Relaxed point defects in TiMn2Sb3Co4 (P42/nmc)

Each is one defect in a periodic cell, named by the atoms that it adds and removes. Nearby atoms may have rearranged, and its site needn't be the most stable one. Unless it was free, the lattice is the bulk crystal's, which may come from another functional.

One Co vacancy (Co39Mn20Sb30Ti10, net moment 93.3 μB), relaxed in r2SCAN:
99
Lattice="-4.1566 -8.3132 0 -8.3132 4.1566 0 4.1566 -20.7831 -17.7288" pbc="T T T"
Ti 0.002 -24.946 -17.709
Sb -2.071 -22.865 -17.725
Sb 2.078 -22.861 -17.718
Sb -2.086 -18.701 -17.725
Ti -4.159 -16.619 -17.709
Co -8.313 -22.862 -16.336
Co -4.147 -22.856 -16.298
Co 0 -22.892 -16.278
Co -4.157 -18.675 -16.278
Co -0.01 -18.711 -16.298
Sb -4.158 -20.776 -14.854
Sb 0.001 -20.79 -14.854
Sb 0 -16.627 -14.859
Mn -2.073 -22.866 -14.811
Sb -8.311 -20.85 -14.795
Mn -6.235 -18.705 -14.806
Mn -2.084 -18.7 -14.81
Mn 2.117 -18.704 -14.764
Sb -4.16 -16.56 -14.795
Mn -2.117 -14.549 -14.764
Co -6.207 -20.763 -13.25
Co -2.078 -20.783 -13.277
Co -8.314 -18.716 -13.322
Co -4.155 -18.694 -13.322
Co -0.007 -18.706 -13.339
Co -6.263 -16.647 -13.25
Co -2.054 -16.644 -13.252
Co 2.054 -16.609 -13.252
Co 0.007 -14.547 -13.339
Mn -8.326 -16.638 -11.787
Mn -4.154 -16.645 -11.81
Mn 0 -16.626 -11.784
Sb -6.269 -14.55 -11.787
Sb -2.044 -14.546 -11.787
Mn -4.159 -12.451 -11.81
Mn 0.013 -12.458 -11.787
Sb -6.235 -18.705 -11.739
Sb -2.073 -18.712 -11.745
Sb 2.074 -14.54 -11.745
Co -6.228 -16.618 -10.302
Co -2.085 -16.615 -10.304
Co -6.228 -12.48 -10.304
Co -2.085 -12.477 -10.303
Co 2.078 -12.469 -10.287
Ti -2.079 -18.702 -8.866
Sb -4.157 -16.628 -8.866
Ti -6.231 -14.548 -8.879
Ti -2.083 -14.549 -8.879
Sb -8.313 -12.47 -8.871
Sb -4.157 -12.47 -8.866
Sb -0.003 -12.472 -8.867
Ti -6.234 -10.396 -8.866
Ti -2.078 -10.392 -8.862
Sb -4.154 -8.312 -8.866
Co -4.157 -14.548 -7.445
Co -8.314 -10.394 -7.446
Co -4.156 -10.391 -7.442
Co -0.002 -10.394 -7.442
Co -4.156 -6.233 -7.446
Sb -10.392 -10.393 -5.988
Sb -6.236 -10.391 -5.985
Sb -2.079 -10.391 -5.982
Sb -6.234 -6.235 -5.984
Sb -2.079 -6.235 -5.987
Mn -8.313 -12.471 -5.941
Mn -4.157 -12.469 -5.941
Mn -8.314 -8.315 -5.941
Mn -4.157 -8.312 -5.94
Mn 0 -8.313 -5.941
Co -8.314 -10.393 -4.459
Co -4.158 -10.39 -4.458
Co -8.313 -6.236 -4.461
Co -4.156 -6.235 -4.457
Co 0 -6.234 -4.462
Co -10.391 -8.314 -4.406
Co -6.234 -8.314 -4.403
Co -2.08 -8.312 -4.403
Co -6.232 -4.157 -4.404
Co -2.079 -4.157 -4.404
Sb -8.315 -8.314 -2.881
Sb -4.158 -8.313 -2.873
Mn -10.392 -6.235 -2.924
Mn -6.235 -6.235 -2.923
Mn -2.077 -6.234 -2.923
Sb -8.313 -4.156 -2.884
Sb -4.155 -4.156 -2.873
Sb 0.002 -4.156 -2.882
Mn -6.235 -2.079 -2.924
Mn -2.079 -2.078 -2.921
Co -6.243 -8.316 -1.424
Co -10.386 -4.157 -1.427
Co -6.239 -4.155 -1.427
Co -2.07 -4.153 -1.424
Co -6.235 0 -1.421
Sb -6.242 -6.235 0.002
Ti -8.313 -4.156 -0.001
Sb -10.385 -2.077 0.001
Ti -8.311 0.002 0.002
Ti -4.159 -0.001 0.002
